Relaxed surfaces of Pr3CsIr4Ru4Si6Sn2 (P-4m2)

Miller indices refer to the conventional cell with roughly a = 4.2 Å, c = 23.4 Å. A slab's termination, or an adsorbate's site, needn't be the most stable one. Unless it was free, the lattice is the bulk crystal's, which may come from another functional.

A (001) slab (2 Cs, 8 Ir, 6 Pr, 8 Ru, 12 Si and 4 Sn atoms), relaxed in r2SCAN:
40
Lattice="5.9254 0 0 0 5.9254 0 0 0 39.4857" pbc="T T F"
Cs 0 0 8.502
Sn 2.963 0 10.737
Sn 0 2.963 10.737
Ir 1.492 1.492 12.349
Ru 4.431 1.495 12.334
Ru 1.495 4.431 12.334
Ir 4.433 4.433 12.349
Si 0 0 13.374
Si 2.963 2.963 13.437
Pr 2.963 0 14.728
Pr 0 2.963 14.728
Si 0 0 16.067
Si 2.963 2.963 16.075
Ru 1.481 1.481 17.243
Ir 4.445 1.481 17.244
Ir 1.481 4.445 17.244
Ru 4.445 4.445 17.243
Si 2.963 0 18.399
Si 0 2.963 18.399
Pr 0 0 19.743
Pr 2.963 2.963 19.743
Si 2.963 0 21.087
Si 0 2.963 21.087
Ir 1.482 1.482 22.242
Ru 4.443 1.482 22.242
Ru 1.482 4.443 22.242
Ir 4.443 4.443 22.242
Si 0 0 23.41
Si 2.963 2.963 23.418
Pr 2.963 0 24.758
Pr 0 2.963 24.758
Si 0 0 26.049
Si 2.963 2.963 26.111
Ir 4.455 1.471 27.137
Ir 1.471 4.455 27.137
Ru 1.468 1.468 27.152
Ru 4.458 4.458 27.152
Sn 2.963 0 28.749
Sn 0 2.963 28.749
Cs 2.963 2.963 30.984

A (101) slab (3 Cs, 12 Ir, 9 Pr, 12 Ru, 18 Si and 6 Sn atoms), relaxed in r2SCAN with the first 24 atoms held:
60
Lattice="4.1899 0 0 0 23.4825 0 0 0 29.6121" pbc="T T F"
Pr 2.095 3.809 12.465
Si 0 15.754 12.502
Ir 0 6.155 12.89
Si 0 18.376 12.977
Sn 2.095 7.735 13.177
Ru 2.095 19.529 13.186
Pr 0 21.987 13.632
Ir 2.095 0.963 14.078
Sn 2.095 12.757 14.087
Si 0 2.116 14.287
Ru 0 14.321 14.371
Si 0 4.738 14.762
Pr 2.095 16.683 14.799
Ru 2.095 5.797 14.954
Ir 0 19.156 15.248
Si 2.095 20.293 15.454
Cs 0 9.872 15.693
Si 2.095 22.934 15.933
Ru 0 0.59 16.139
Ir 2.095 13.963 16.435
Pr 2.095 3.061 16.587
Si 0 15.007 16.624
Ir 0 5.407 17.013
Si 0 17.628 17.1
Ir 2.095 15.898 8.24
Si 0 16.907 8.386
Si 0 19.429 8.841
Ru 2.095 20.469 9.222
Pr 0 22.88 9.431
Sn 2.095 13.765 9.756
Ir 2.095 1.645 10.142
Si 0 2.705 10.083
Ru 0 15.299 10.191
Pr 2.095 17.556 10.648
Si 0 5.342 10.661
Ru 2.095 6.384 10.897
Ir 0 19.998 11.185
Cs 0 10.716 11.265
Si 2.095 21.112 11.432
Si 2.095 0.13 11.881
Ru 0 1.251 12.06
Ir 2.095 14.731 12.256
Ru 2.095 18.754 17.264
Sn 2.095 6.937 17.369
Pr 0 21.202 17.867
Ir 2.095 0.219 18.171
Si 0 1.369 18.364
Sn 2.095 12.299 18.565
Ru 0 13.815 18.556
Si 0 3.883 18.788
Pr 2.095 16.038 19.042
Ru 2.095 4.916 19.137
Ir 0 18.498 19.232
Si 2.095 19.439 19.642
Si 2.095 22.202 20.066
Ru 0 23.306 20.123
Cs 0 8.501 20.282
Pr 2.095 2.186 20.869
Ir 0 4.252 21.054
Sn 2.095 5.471 21.911

A (113) slab (4 Cs, 16 Ir, 12 Pr, 16 Ru, 24 Si and 8 Sn atoms), relaxed in r2SCAN with the first 33 atoms held:
80
Lattice="5.9254 0 0 2.9627 24.7562 0 0 0 27.4599" pbc="T T F"
Si 2.963 0.235 11.806
Ir 4.444 4.243 11.761
Ru 1.481 4.258 11.767
Cs 5.925 8.655 11.871
Si 2.963 17.076 11.936
Ir 4.444 13.068 11.981
Ru 7.407 13.053 11.976
Pr 5.925 1.486 12.288
Si 2.963 2.721 12.763
Sn 2.963 11.037 12.787
Si 5.925 19.249 12.772
Ru 4.444 23.365 12.768
Ir 7.407 23.365 12.768
Pr 2.963 20.502 13.254
Sn 5.925 5.21 13.72
Si 5.925 13.525 13.745
Ru 4.444 17.638 13.739
Ir 7.407 17.638 13.74
Si 5.925 21.754 13.736
Pr 2.963 14.761 14.22
Ir 1.481 3.179 14.526
Ru 4.444 3.194 14.532
Cs 2.963 7.592 14.636
Si 2.963 23.927 14.572
Ir 1.481 12.004 14.747
Ru 4.444 11.989 14.741
Si 5.925 16.012 14.701
Pr 2.963 0.422 15.053
Si 5.925 1.658 15.528
Si 2.963 18.185 15.537
Ir 4.444 22.301 15.533
Ru 7.407 22.302 15.534
Sn 5.925 9.973 15.553
Sn 5.896 6.683 7.868
Si 5.874 15.661 8.403
Cs 2.937 9.732 8.476
Pr 2.946 16.885 8.794
Ir 1.656 5.215 9.11
Ru 4.209 5.199 9.1
Si 5.887 1.255 9.155
Ru 4.279 14.19 9.255
Ir 7.49 14.233 9.267
Si 5.932 17.945 9.34
Pr 2.94 2.482 9.47
Sn 5.913 12.195 9.941
Si 5.917 3.763 9.963
Ir 4.411 24.493 10.122
Ru 7.405 24.461 10.11
Si 2.94 20.402 10.205
Pr 5.908 21.626 10.364
Si 2.961 22.812 10.948
Ir 4.433 18.732 10.957
Ru 7.412 18.727 10.951
Sn 2.967 6.365 11.081
Si 2.952 14.651 11.092
Pr 5.916 15.767 11.51
Pr 5.92 19.471 15.999
Si 2.963 20.651 16.42
Si 2.95 12.486 16.547
Ir 4.44 16.605 16.462
Ru 7.402 16.608 16.465
Sn 2.96 3.994 16.589
Pr 5.907 13.789 17.153
Ir 4.481 1.933 17.305
Ru 1.385 1.99 17.325
Si 2.97 14.975 17.441
Si 5.919 22.785 17.373
Ir 4.599 11.094 17.482
Ru 7.184 11.12 17.504
Pr 2.946 24.031 17.89
Cs 5.905 6.468 18.048
Si 2.91 0.488 18.185
Ru 4.405 21.128 18.175
Ir 7.406 21.096 18.158
Si 5.898 17.226 18.262
Sn 2.924 9.573 18.675
Pr 2.954 18.253 18.853
Ru 4.425 15.666 19.118
Ir 7.396 15.669 19.086
Si 5.888 19.597 19.116

A (112) slab (4 Cs, 16 Ir, 12 Pr, 16 Ru, 24 Si and 8 Sn atoms), relaxed in r2SCAN with the first 36 atoms held:
80
Lattice="5.9254 0 0 0 23.8534 0 0 0 29.1007" pbc="T T F"
Si 0 17.354 12.204
Ru 1.481 23.698 12.301
Ir 4.444 23.697 12.301
Sn 0 6.511 12.482
Ir 1.481 13.378 12.713
Ru 4.444 13.363 12.709
Si 2.963 19.609 12.782
Cs 2.963 8.983 13.115
Pr 0 20.91 13.115
Si 2.963 22.21 13.449
Ir 1.481 4.587 13.518
Ru 4.444 4.603 13.522
Sn 0 11.454 13.749
Ru 1.481 18.121 13.93
Ir 4.444 18.122 13.93
Si 0 0.612 14.027
Pr 2.963 1.91 14.36
Si 2.963 14.037 14.412
Si 0 3.192 14.689
Pr 0 15.32 14.741
Si 2.963 16.618 15.074
Ir 1.481 22.961 15.171
Ru 4.444 22.962 15.171
Sn 2.963 5.775 15.351
Ru 1.481 12.627 15.579
Ir 4.444 12.642 15.583
Si 0 18.873 15.652
Cs 0 8.247 15.985
Pr 2.963 20.174 15.985
Si 0 21.474 16.319
Ru 1.481 3.867 16.391
Ir 4.444 3.851 16.387
Sn 2.963 10.719 16.619
Ir 1.481 17.386 16.8
Ru 4.444 17.385 16.8
Si 2.963 23.729 16.897
Ru 1.468 19.615 8.4
Ir 4.446 19.605 8.426
Si 2.913 15.604 8.826
Pr 5.91 16.971 8.951
Sn 2.934 6.52 9.294
Si 2.94 18.099 9.358
Cs 5.912 9.683 9.62
Ru 1.335 14.253 9.865
Ir 4.526 14.304 9.874
Si 0.012 20.407 10.016
Pr 2.959 21.608 10.112
Ru 1.266 5.155 10.68
Ir 4.603 5.174 10.689
Sn 2.955 12.342 10.748
Si 0.01 22.797 10.695
Ru 4.444 18.849 11.101
Ir 1.478 18.851 11.106
Si 2.943 1.384 11.366
Pr 5.911 2.584 11.455
Si 5.921 14.868 11.653
Si 2.954 3.907 11.783
Pr 2.959 16.045 11.884
Pr 5.922 1.185 17.217
Si 5.917 13.322 17.318
Si 2.958 2.361 17.447
Pr 2.948 14.646 17.646
Si 5.906 15.846 17.734
Ru 1.481 22.234 18
Ir 4.441 22.232 17.994
Sn 5.917 4.888 18.353
Ir 1.64 12.056 18.411
Ru 4.229 12.075 18.421
Si 2.973 18.286 18.406
Pr 5.921 19.475 18.989
Si 2.974 20.676 19.084
Ir 1.563 2.925 19.227
Ru 4.297 2.977 19.236
Cs 2.949 7.546 19.481
Si 5.903 22.984 19.742
Sn 5.896 10.71 19.806
Pr 2.948 0.259 20.15
Si 5.875 1.626 20.275
Ir 1.483 21.478 20.675
Ru 4.431 21.468 20.7

A (102) slab (3 Cs, 12 Ir, 9 Pr, 12 Ru, 18 Si and 6 Sn atoms), relaxed in r2SCAN with the first 22 atoms held:
60
Lattice="4.1899 0 0 0 24.5783 0 0 0 29.3057" pbc="T T F"
Si 0 14.338 12.49
Si 0 3.098 12.871
Si 2.095 22.269 13.138
Ru 2.095 4.11 13.238
Si 0 16.842 13.399
Ru 0 23.356 13.533
Sn 2.095 11.117 13.551
Ru 2.095 17.944 13.798
Ru 0 12.611 14.093
Pr 2.095 1.139 14.389
Cs 0 8.004 14.65
Pr 0 20.293 14.65
Pr 2.095 14.868 14.911
Ir 0 3.381 15.202
Ir 2.095 22.641 15.502
Sn 2.095 4.891 15.75
Ir 0 17.23 15.768
Si 0 23.743 15.901
Ir 2.095 11.912 16.068
Si 2.095 18.317 16.162
Si 0 12.909 16.429
Si 0 1.67 16.81
Ir 2.095 15.15 8.303
Si 0 16.117 8.62
Si 2.095 23.95 9.25
Sn 2.095 12.805 9.457
Si 0 18.501 9.479
Ru 0 0.211 9.736
Ru 2.095 19.417 10.021
Ru 0 14.249 10.137
Pr 2.095 2.706 10.378
Cs 0 9.61 10.507
Pr 0 21.713 10.486
Pr 2.095 16.394 10.966
Ir 0 4.67 11.237
Sn 2.095 6.157 11.276
Ir 2.095 24.097 11.618
Ir 0 18.723 11.904
Si 0 0.624 12.034
Ir 2.095 13.365 12.078
Si 2.095 19.795 12.303
Si 2.095 20.778 16.974
Ru 2.095 2.652 17.238
Si 0 15.381 17.255
Ru 0 21.843 17.39
Ru 2.095 16.49 17.678
Sn 2.095 9.869 17.844
Ru 0 11.359 18.093
Pr 2.095 24.181 18.339
Cs 0 6.359 18.799
Pr 0 18.878 18.846
Pr 2.095 13.433 18.986
Ir 0 1.711 19.167
Ir 2.095 21.168 19.244
Ir 0 15.802 19.532
Sn 2.095 3.157 19.866
Si 0 21.993 19.859
Si 2.095 16.48 20.111
Si 0 24.434 20.681
Ru 2.095 0.84 21.045

A (102) slab (5 Cs, 20 Ir, 15 Pr, 20 Ru, 30 Si and 10 Sn atoms), relaxed in r2SCAN with the first 22 atoms held:
100
Lattice="4.1899 0 0 0 24.5783 0 0 0 37.1834" pbc="T T F"
Si 0 12.909 16.429
Si 0 1.67 16.81
Si 2.095 20.84 17.077
Ru 2.095 2.682 17.177
Si 0 15.414 17.338
Sn 2.095 9.688 17.489
Ru 0 21.928 17.471
Ru 2.095 16.515 17.737
Ru 0 11.183 18.032
Pr 2.095 24.289 18.328
Cs 0 6.575 18.589
Pr 0 18.864 18.589
Pr 2.095 13.439 18.85
Ir 0 1.952 19.141
Ir 2.095 21.213 19.441
Sn 2.095 3.462 19.688
Ir 0 15.802 19.707
Si 0 22.315 19.84
Ir 2.095 10.484 20.007
Si 2.095 16.888 20.101
Si 0 11.481 20.368
Si 0 0.241 20.749
Ir 2.095 15.215 8.29
Si 0 16.178 8.619
Si 2.095 23.93 9.269
Sn 2.095 12.853 9.408
Si 0 18.541 9.505
Ru 0 0.177 9.772
Ru 0 14.297 10.105
Ru 2.095 19.444 10.062
Pr 2.095 2.625 10.329
Cs 0 9.635 10.391
Pr 0 21.71 10.507
Pr 2.095 16.441 10.974
Sn 2.095 6.034 11.134
Ir 0 4.531 11.219
Ir 2.095 24.051 11.649
Ir 0 18.737 11.942
Ir 2.095 13.42 12.031
Si 0 0.563 12.073
Si 2.095 19.798 12.347
Si 0 14.393 12.458
Si 0 2.979 12.917
Ru 2.095 4.053 13.154
Si 2.095 22.221 13.169
Si 0 16.862 13.436
Sn 2.095 11.187 13.473
Ru 0 23.295 13.562
Ru 2.095 17.958 13.846
Ru 0 12.651 14.053
Pr 2.095 1.128 14.415
Cs 0 7.895 14.359
Pr 0 20.301 14.702
Pr 2.095 14.862 14.895
Ir 0 3.392 15.207
Ir 2.095 22.645 15.527
Sn 2.095 4.891 15.691
Ir 0 17.234 15.793
Si 0 23.74 15.907
Ir 2.095 11.91 16.032
Si 2.095 18.321 16.191
Si 2.095 19.404 20.981
Ru 2.095 1.259 21.157
Si 0 13.99 21.263
Ru 0 20.492 21.377
Sn 2.095 8.271 21.501
Ru 2.095 15.078 21.641
Ru 0 9.754 21.979
Pr 2.095 22.862 22.294
Pr 0 17.431 22.481
Cs 0 5.233 22.774
Pr 2.095 12.024 22.769
Ir 0 0.474 23.122
Ir 2.095 19.772 23.318
Ir 0 14.429 23.606
Sn 2.095 1.943 23.722
Si 0 20.852 23.74
Ir 2.095 9.12 24.04
Si 2.095 15.504 23.997
Si 0 10.17 24.276
Si 0 23.326 24.728
Si 2.095 17.921 24.806
Si 0 12.59 25.105
Ru 0 18.969 25.228
Ru 2.095 24.302 25.174
Ru 2.095 13.686 25.527
Sn 2.095 7.129 25.876
Ru 0 8.644 26.015
Pr 2.095 21.268 26.203
Pr 0 16.022 26.691
Cs 0 3.442 26.768
Pr 2.095 10.644 26.907
Ir 2.095 18.29 27.082
Ir 0 23.372 27.082
Ir 0 12.993 27.386
Si 0 19.098 27.712
Sn 2.095 0.234 27.809
Si 2.095 13.674 27.971
Si 0 21.501 28.559
Ru 2.095 22.478 28.949

A (201) slab (5 Cs, 20 Ir, 15 Pr, 20 Ru, 30 Si and 10 Sn atoms), relaxed in r2SCAN with the first 36 atoms held:
100
Lattice="4.1899 0 0 0 46.401 0 0 0 26.5815" pbc="T T F"
Si 0 26.288 11.421
Pr 2.095 4.423 11.542
Si 0 28.942 11.661
Ir 0 6.797 11.757
Ru 2.095 30.014 11.758
Sn 2.095 8.397 11.902
Cs 0 34.139 12.132
Sn 2.095 13.479 12.363
Ru 0 15.063 12.506
Ir 2.095 38.28 12.508
Si 0 39.335 12.604
Pr 2.095 17.453 12.723
Si 0 41.989 12.844
Ir 0 19.956 12.95
Ru 2.095 43.156 12.95
Si 2.095 21.107 13.054
Pr 0 45.644 13.176
Si 2.095 23.781 13.297
Ir 2.095 1.731 13.401
Ru 0 24.932 13.401
Si 0 2.899 13.507
Pr 2.095 27.434 13.628
Si 0 5.552 13.748
Ru 2.095 6.624 13.845
Ir 0 29.809 13.843
Sn 2.095 31.408 13.988
Cs 0 10.749 14.219
Sn 2.095 36.491 14.449
Ir 2.095 14.89 14.594
Ru 0 38.074 14.593
Si 0 15.946 14.69
Pr 2.095 40.465 14.809
Si 0 18.599 14.931
Ru 2.095 19.766 15.036
Ir 0 42.967 15.036
Si 2.095 44.118 15.141
Sn 2.095 14.464 7.873
Ru 0 15.886 8.369
Pr 2.095 18.091 8.407
Ir 2.095 39.041 8.379
Si 0 40.075 8.419
Si 0 42.642 8.638
Si 2.095 21.4 8.821
Ru 2.095 43.712 8.921
Pr 0 46.154 8.911
Ir 0 20.372 8.976
Si 2.095 24.172 9.126
Si 0 3.102 9.262
Ru 0 25.248 9.336
Ir 2.095 2.051 9.417
Pr 2.095 27.871 9.381
Sn 2.095 31.463 9.387
Si 0 5.787 9.608
Cs 0 11.461 9.666
Ir 0 29.995 9.659
Ru 2.095 6.85 9.752
Sn 2.095 37.075 10.109
Ir 2.095 15.362 10.392
Ru 0 38.648 10.37
Si 0 16.415 10.602
Pr 2.095 40.954 10.594
Si 0 18.949 10.814
Ru 2.095 20.093 10.918
Ir 0 43.439 10.916
Pr 0 22.627 10.991
Si 2.095 44.575 11.057
Si 2.095 0.702 11.287
Ir 2.095 25.13 11.337
Ru 0 1.835 11.36
Si 2.095 0.296 15.284
Ru 0 1.427 15.427
Pr 0 22.245 15.376
Ir 2.095 24.756 15.457
Si 0 25.916 15.547
Si 0 28.457 15.737
Pr 2.095 3.94 15.767
Ir 0 6.252 15.992
Ru 2.095 29.538 15.961
Sn 2.095 7.846 16.215
Ir 2.095 38.063 16.576
Ru 0 14.902 16.708
Cs 0 33.406 16.748
Si 0 39.087 16.759
Sn 2.095 13.392 16.856
Pr 2.095 17.168 16.991
Ir 0 19.664 16.988
Ru 2.095 42.813 17.033
Si 0 41.685 17.064
Si 2.095 20.654 17.315
Ir 2.095 1.235 17.387
Ru 0 24.543 17.442
Si 2.095 23.444 17.484
Pr 0 45.339 17.46
Si 0 2.219 17.767
Si 0 4.861 17.939
Pr 2.095 27 17.94
Ir 0 29.088 17.94
Ru 2.095 5.929 17.997
Cs 0 10.277 18.444
Sn 2.095 30.417 18.618

A (113) slab (4 Cs, 16 Ir, 12 Pr, 16 Ru, 24 Si and 8 Sn atoms), relaxed in r2SCAN with the first 33 atoms held:
80
Lattice="5.9254 0 0 2.9627 24.7562 0 0 0 27.4561" pbc="T T F"
Sn 2.963 4.146 11.904
Si 2.963 12.462 11.928
Ir 4.444 16.574 11.923
Ru 7.407 16.574 11.923
Si 2.963 20.691 11.919
Pr 5.925 13.697 12.403
Ru 1.481 2.131 12.715
Ir 4.444 2.115 12.709
Cs 5.925 6.528 12.82
Si 5.925 22.864 12.755
Ru 1.481 10.925 12.924
Ir 4.444 10.94 12.93
Si 2.963 14.948 12.885
Pr 2.963 24.115 13.236
Si 2.963 0.594 13.711
Sn 2.963 8.909 13.736
Si 5.925 17.121 13.72
Ru 4.444 21.238 13.717
Ir 7.407 21.238 13.717
Pr 2.963 18.374 14.202
Sn 5.925 3.083 14.669
Si 5.925 11.398 14.693
Ru 4.444 15.51 14.688
Ir 7.407 15.511 14.688
Si 5.925 19.627 14.684
Pr 2.963 12.634 15.168
Ir 1.481 1.052 15.475
Ru 4.444 1.067 15.48
Si 2.963 21.8 15.52
Cs 2.963 5.464 15.585
Si 5.925 13.885 15.65
Ir 1.481 9.877 15.695
Ru 4.444 9.862 15.689
Si 5.884 19.281 8.406
Sn 5.89 4.527 8.75
Pr 2.944 20.453 8.734
Si 5.868 13.609 9.291
Ru 4.414 17.691 9.265
Ir 7.385 17.727 9.287
Si 5.933 21.514 9.27
Cs 2.944 7.657 9.421
Pr 2.938 14.871 9.555
Ir 1.636 3.022 9.969
Ru 4.224 2.999 9.953
Ru 4.337 12.107 10.131
Si 5.916 16.038 10.088
Ir 1.523 12.167 10.155
Si 2.938 23.93 10.198
Pr 2.944 0.366 10.434
Si 5.914 1.635 10.908
Sn 5.922 10.11 10.869
Ir 4.443 22.293 10.937
Ru 7.404 22.294 10.936
Si 2.96 18.197 10.999
Pr 5.908 19.378 11.507
Pr 5.921 23.076 15.998
Sn 5.928 7.753 16.368
Ir 4.434 20.163 16.438
Ru 7.411 20.167 16.443
Si 2.957 24.207 16.35
Si 2.96 16.039 16.508
Pr 5.91 17.29 17.234
Ir 4.41 14.366 17.334
Ru 7.405 14.401 17.346
Si 2.97 18.531 17.398
Sn 2.954 1.857 17.545
Si 2.953 10.355 17.493
Pr 5.901 11.632 17.995
Si 5.898 20.751 18.244
Ru 4.3 24.608 18.196
Ir 7.486 24.558 18.183
Ir 4.618 8.898 18.343
Si 2.922 12.854 18.305
Ru 1.244 8.914 18.352
Pr 2.949 21.81 18.805
Cs 5.909 4.322 18.969
Ru 4.426 19.165 19.08
Ir 7.401 19.178 19.054
Si 5.876 23.144 19.078
Sn 2.932 7.42 19.571

A (100) slab (3 Cs, 12 Ir, 9 Pr, 12 Ru, 18 Si and 6 Sn atoms), relaxed in r2SCAN with the first 20 atoms held:
60
Lattice="4.1899 0 0 0 23.1057 0 0 0 26.8547" pbc="T T F"
Pr 0 0 12.38
Ir 2.095 2.498 12.38
Si 0 3.67 12.38
Si 0 6.335 12.38
Ru 2.095 7.411 12.38
Cs 0 11.553 12.38
Ir 2.095 15.711 12.38
Si 0 16.771 12.38
Si 0 19.435 12.38
Ru 2.095 20.607 12.38
Si 2.095 1.342 14.475
Ru 0 2.499 14.475
Pr 2.095 5.011 14.475
Ir 0 7.395 14.475
Sn 2.095 9.001 14.475
Sn 2.095 14.104 14.475
Ru 0 15.694 14.475
Pr 2.095 18.095 14.475
Ir 0 20.608 14.475
Si 2.095 21.763 14.475
Cs 0 11.64 8.024
Pr 0 0.086 8.088
Si 0 3.402 8.083
Si 0 19.647 8.15
Si 0 6.034 8.154
Ru 2.095 7.097 8.184
Ir 2.095 16.006 8.241
Si 0 17.032 8.163
Ru 2.095 20.757 8.316
Ir 2.095 2.384 8.367
Sn 2.095 8.856 10.121
Pr 2.095 4.922 10.233
Ir 0 7.25 10.216
Sn 2.095 14.209 10.164
Ru 0 15.808 10.235
Pr 2.095 18.18 10.237
Ru 0 2.395 10.338
Ir 0 20.686 10.324
Si 2.095 1.262 10.377
Si 2.095 21.828 10.361
Ir 2.095 2.502 16.54
Si 0 3.668 16.527
Si 0 6.231 16.49
Si 0 16.864 16.497
Si 0 19.406 16.51
Ru 2.095 20.562 16.512
Ru 2.095 7.33 16.609
Ir 2.095 15.795 16.606
Pr 0 23.086 16.685
Cs 0 11.503 17.18
Ru 0 2.458 18.53
Ir 0 20.65 18.473
Ir 0 7.054 18.63
Si 2.095 1.364 18.666
Ru 0 16.131 18.67
Si 2.095 21.658 18.722
Pr 2.095 4.978 18.798
Pr 2.095 18.329 18.83
Sn 2.095 14.667 19.023
Sn 2.095 8.447 19.173

A (111) slab (4 Cs, 16 Ir, 12 Pr, 16 Ru, 24 Si and 8 Sn atoms), relaxed in r2SCAN with the first 31 atoms held:
80
Lattice="5.9254 0 0 2.9627 23.2949 0 0 0 28.7769" pbc="T T F"
Pr 2.963 17.194 12.278
Ru 1.481 6.409 12.389
Ir 4.444 6.393 12.387
Si 5.925 18.524 12.449
Si 2.963 20.833 12.745
Pr 5.925 22.164 12.916
Si 5.925 0.201 13.086
Si 2.963 2.51 13.383
Ru 4.444 14.625 13.442
Ir 7.407 14.641 13.445
Pr 5.925 3.84 13.553
Si 2.963 5.153 13.721
Sn 5.925 7.798 14.061
Ir 4.444 19.498 14.067
Ru 7.407 19.498 14.067
Cs 2.963 10.329 14.385
Ru 1.481 1.16 14.703
Ir 4.444 1.159 14.703
Sn 5.925 12.86 14.71
Si 2.963 15.504 15.049
Pr 5.925 16.818 15.217
Ir 1.481 6.016 15.326
Ru 4.444 6.032 15.328
Si 2.963 18.147 15.388
Si 5.925 20.456 15.684
Pr 2.963 21.788 15.854
Si 5.925 23.119 16.025
Si 5.925 2.133 16.321
Ru 7.407 14.248 16.381
Ir 4.444 14.264 16.383
Pr 2.963 3.463 16.492
Ir 4.447 20.288 8.417
Ru 7.394 20.297 8.392
Si 2.916 16.377 9.3
Pr 5.911 17.742 9.264
Si 2.941 18.913 9.532
Ir 1.439 6.566 9.593
Ru 4.499 6.559 9.555
Pr 2.959 22.484 9.847
Si 5.937 21.281 9.896
Si 2.971 0.443 10.263
Pr 2.955 4.29 10.505
Ir 4.528 15.218 10.505
Ru 7.264 15.166 10.505
Si 5.906 2.912 10.625
Cs 5.934 10.792 10.626
Si 5.913 5.361 10.872
Sn 2.996 8.14 11.006
Ru 4.446 19.876 11.17
Ir 7.403 19.877 11.174
Sn 2.958 13.386 11.622
Ir 1.487 1.519 11.753
Ru 4.434 1.519 11.752
Si 5.922 15.989 12.207
Si 5.918 4.775 16.679
Ru 4.443 19.117 17.031
Ir 7.404 19.12 17.026
Sn 2.965 7.37 17.095
Cs 5.925 9.892 17.449
Sn 2.968 12.343 17.529
Ir 1.486 0.79 17.6
Ru 4.433 0.799 17.606
Si 5.92 15.113 18.037
Si 5.905 17.695 18.131
Pr 2.946 16.471 18.176
Ru 1.478 5.586 18.341
Ir 4.443 5.566 18.36
Si 2.971 20.226 18.492
Pr 5.92 21.455 18.918
Si 2.971 22.669 18.859
Ru 4.216 13.917 19.198
Ir 7.591 13.904 19.197
Si 2.938 1.737 19.262
Pr 5.91 2.875 19.475
Si 2.933 4.269 19.519
Sn 5.932 6.708 20.125
Ru 1.45 0.36 20.384
Ir 4.459 0.366 20.357
Sn 5.905 12.751 20.74
Cs 2.958 9.893 20.841

A (201) slab (5 Cs, 20 Ir, 15 Pr, 20 Ru, 30 Si and 10 Sn atoms), relaxed in r2SCAN with the first 41 atoms held:
100
Lattice="4.1899 0 0 0 46.401 0 0 0 28.2925" pbc="T T F"
Cs 0 11.127 11.987
Sn 2.095 36.869 12.218
Ir 2.095 15.268 12.363
Ru 0 38.453 12.361
Si 0 16.324 12.459
Pr 2.095 40.843 12.578
Si 0 18.978 12.699
Ru 2.095 20.144 12.805
Ir 0 43.346 12.805
Si 2.095 44.497 12.909
Pr 0 22.633 13.031
Si 2.095 0.769 13.152
Ru 0 1.921 13.256
Ir 2.095 25.121 13.256
Si 0 26.288 13.362
Pr 2.095 4.423 13.483
Si 0 28.942 13.603
Ir 0 6.797 13.698
Ru 2.095 30.014 13.7
Sn 2.095 8.397 13.843
Cs 0 34.139 14.074
Sn 2.095 13.479 14.304
Ru 0 15.063 14.448
Ir 2.095 38.28 14.449
Si 0 39.335 14.545
Pr 2.095 17.453 14.664
Si 0 41.989 14.785
Ir 0 19.956 14.891
Ru 2.095 43.156 14.891
Si 2.095 21.107 14.996
Pr 0 45.644 15.117
Si 2.095 23.781 15.238
Ir 2.095 1.731 15.342
Ru 0 24.932 15.343
Si 0 2.899 15.448
Pr 2.095 27.434 15.569
Si 0 5.552 15.689
Ru 2.095 6.624 15.786
Ir 0 29.809 15.785
Sn 2.095 31.408 15.93
Cs 0 10.749 16.16
Ir 2.095 16.023 8.24
Si 0 17.049 8.277
Si 0 19.616 8.492
Pr 0 23.107 8.749
Ru 2.095 20.692 8.774
Si 0 26.41 9.06
Ir 2.095 25.372 9.248
Si 0 29.024 9.368
Ru 2.095 30.079 9.492
Cs 0 34.737 9.73
Sn 2.095 14.052 9.973
Ru 0 15.626 10.225
Ir 2.095 38.8 10.405
Si 0 39.83 10.409
Pr 2.095 17.929 10.457
Si 0 42.443 10.588
Ir 0 20.418 10.768
Ru 2.095 43.547 10.811
Si 2.095 21.55 10.913
Pr 0 46.185 10.903
Si 0 3.167 11.141
Si 2.095 24.072 11.15
Ru 0 25.201 11.213
Ir 2.095 2.116 11.303
Pr 2.095 27.728 11.333
Si 0 5.803 11.544
Ir 0 30.048 11.531
Sn 2.095 31.66 11.578
Ru 2.095 6.847 11.692
Ir 2.095 14.972 16.571
Si 0 16.048 16.566
Ru 0 38.327 16.574
Sn 2.095 36.817 16.721
Si 0 18.575 16.809
Ir 0 43.073 16.828
Ru 2.095 19.727 16.916
Pr 2.095 40.603 16.877
Si 2.095 44.076 17.154
Si 2.095 0.375 17.321
Ru 0 1.487 17.311
Pr 0 22.225 17.323
Ir 2.095 24.749 17.399
Si 0 25.911 17.49
Si 0 28.462 17.685
Pr 2.095 4.074 17.757
Ir 0 6.203 17.855
Ru 2.095 29.54 17.912
Sn 2.095 7.584 18.416
Ru 0 15.096 18.653
Cs 0 33.22 18.713
Sn 2.095 13.596 18.843
Ir 0 19.632 18.877
Pr 2.095 17.279 19.019
Si 2.095 20.609 19.22
Si 2.095 23.427 19.417
Ru 0 24.526 19.377
Pr 2.095 26.983 19.893
Ir 0 29.058 19.898
Sn 2.095 30.357 20.622
